Relaxed point defects in K2W2O7 (P21/c)

Each is one defect in a periodic cell, named by the atoms that it adds and removes. Nearby atoms may have rearranged, and its site needn't be the most stable one. Unless it was free, the lattice is the bulk crystal's, which may come from another functional.

O in place of one K atom (K15O57W16, charge -3), loosely relaxed in r2SCAN:
88
Lattice="7.7573 0 6.0036 7.8397 0 -6.002 0 13.6961 0" pbc="T T T"
O 7.89 8.061 -5.483
O 7.791 11.173 -4.885
O 9.489 2.134 -4.716
W 7.598 6.05 -4.687
O 9.843 12.804 -4.38
W 8.049 12.849 -4.327
O 5.911 12.901 -4.322
O 7.527 4.395 -4.103
K 5.911 9.195 -4.031
K 9.792 9.268 -3.966
O 7.657 1.07 -3.524
O 7.809 6.988 -3.022
K 9.7 3.667 -2.679
O 11.654 12.523 -2.483
O 3.875 12.559 -2.465
O 7.93 12.562 -2.474
K 5.796 4.581 -1.957
O 3.942 9.487 -1.869
O 11.767 9.516 -1.859
O 7.74 9.501 -1.839
W 3.757 0.885 -1.718
W 7.625 0.851 -1.698
O 9.716 0.864 -1.673
W 11.555 0.852 -1.732
O 5.8 0.6 -1.64
O 1.991 7.738 -1.382
O 9.789 7.794 -1.375
O 5.879 7.675 -1.296
O 13.676 7.677 -1.296
W 4.069 7.805 -1.313
W 7.984 7.829 -1.283
W 11.87 7.836 -1.291
O 4.116 2.538 -1.231
O 7.656 2.522 -1.092
O 11.848 2.498 -1.139
K 1.996 11.388 -0.97
K 9.792 11.376 -0.952
K 13.696 11.449 -1.024
K 5.906 11.465 -1.033
K 1.879 3.785 -0.596
O 7.793 5.827 -0.576
O 11.642 5.823 -0.563
O 3.848 5.809 -0.545
O 3.875 13.619 -0.026
O 7.798 13.582 -0.009
O 11.673 13.595 -0.024
O 3.835 8.029 0.533
O 11.627 8.047 0.538
O 7.861 8.035 0.555
K 5.726 2.283 1.013
K 13.719 2.317 0.982
K 9.697 2.437 1.062
O 7.78 11.045 1.147
O 3.938 11.067 1.109
O 11.734 11.068 1.16
W 3.711 6.031 1.303
W 7.604 5.979 1.276
O 9.677 6.046 1.349
W 11.491 5.993 1.282
O 5.807 6.251 1.285
O 13.558 6.309 1.284
O 1.882 5.994 1.389
O 9.777 12.823 1.636
W 7.967 12.728 1.696
W 4.053 12.752 1.675
O 5.871 12.849 1.687
W 11.87 12.762 1.694
O 7.624 4.289 1.767
O 11.783 4.336 1.801
O 4.055 4.391 1.849
K 5.859 9.166 1.963
K 9.768 9.237 2.04
O 7.76 1.04 2.401
O 11.668 1.072 2.422
O 3.915 1.058 2.46
O 7.745 6.865 3.003
O 11.673 6.93 2.984
O 3.871 6.977 2.982
O 7.847 12.535 3.544
K 5.769 4.641 4.013
O 7.732 9.454 4.084
O 5.786 0.557 4.293
W 7.577 0.883 4.263
O 9.679 0.92 4.3
O 7.44 2.583 4.675
W 7.943 7.794 4.684
O 7.742 5.811 5.479
O 7.759 13.695 5.966

O in place of one K atom (K15O57W16, charge -2, atomic moments summing to 0.8 μB), loosely relaxed in r2SCAN:
88
Lattice="7.7573 0 6.0036 7.8397 0 -6.002 0 13.6961 0" pbc="T T T"
O 7.891 8.038 -5.491
O 7.821 11.125 -4.888
W 7.593 6.007 -4.704
O 9.832 12.854 -4.376
W 8.043 12.792 -4.302
O 5.916 12.882 -4.317
O 7.528 4.359 -4.123
K 5.907 9.158 -4.042
K 9.802 9.22 -3.966
O 7.774 1.05 -3.528
O 7.795 6.93 -3.026
O 7.892 12.52 -2.469
O 11.655 12.494 -2.488
O 3.868 12.561 -2.451
K 9.678 4.039 -2.4
K 5.799 4.599 -1.979
O 3.951 9.45 -1.897
O 7.75 9.464 -1.86
O 11.75 9.512 -1.82
O 5.821 0.599 -1.673
W 11.522 0.848 -1.713
W 3.7 0.879 -1.71
W 7.599 0.853 -1.702
O 9.711 0.802 -1.637
O 1.993 7.701 -1.4
O 9.789 7.745 -1.398
O 4.122 2.528 -1.282
O 5.885 7.637 -1.315
O 13.674 7.665 -1.307
W 4.079 7.775 -1.326
W 7.987 7.797 -1.299
W 11.87 7.823 -1.296
O 7.669 2.524 -1.121
O 11.803 2.489 -1.114
K 1.894 4 -1.116
K 1.988 11.326 -0.974
K 5.89 11.405 -1.027
K 13.692 11.394 -1.02
K 9.784 11.35 -0.948
O 7.819 5.782 -0.57
O 11.615 5.797 -0.585
O 3.864 5.778 -0.535
O 3.883 13.649 -0.024
O 7.809 13.623 -0.003
O 11.67 13.579 -0.008
O 3.835 8.019 0.506
O 7.861 8.013 0.533
O 11.62 8.01 0.535
K 5.634 2.338 1.015
K 13.659 2.289 1.05
K 9.659 2.407 1.059
O 3.916 11.08 1.109
O 7.769 11.072 1.149
O 2.147 2.901 1.241
O 11.708 11.062 1.189
W 3.694 6.015 1.306
W 7.591 5.962 1.276
W 11.484 5.964 1.265
O 5.81 6.257 1.266
O 13.553 6.28 1.263
O 1.873 6.008 1.384
O 9.676 6.016 1.361
W 7.971 12.745 1.711
W 4.062 12.753 1.69
O 9.768 12.845 1.653
W 11.875 12.753 1.707
O 5.866 12.868 1.672
O 7.609 4.28 1.798
O 11.776 4.303 1.776
O 4.088 4.435 1.948
K 5.858 9.128 1.96
K 9.76 9.204 2.033
O 7.725 1.054 2.444
O 11.644 1.053 2.432
O 3.914 1.038 2.491
O 7.747 6.868 2.988
O 11.675 6.874 2.983
O 3.873 7.017 2.956
O 7.827 12.528 3.547
K 5.774 4.609 4.052
O 7.74 9.444 4.094
O 5.756 0.534 4.339
W 7.53 0.869 4.3
O 9.648 0.931 4.326
W 7.948 7.781 4.683
O 7.431 2.557 4.766
O 7.738 5.794 5.461
O 7.768 13.686 5.993
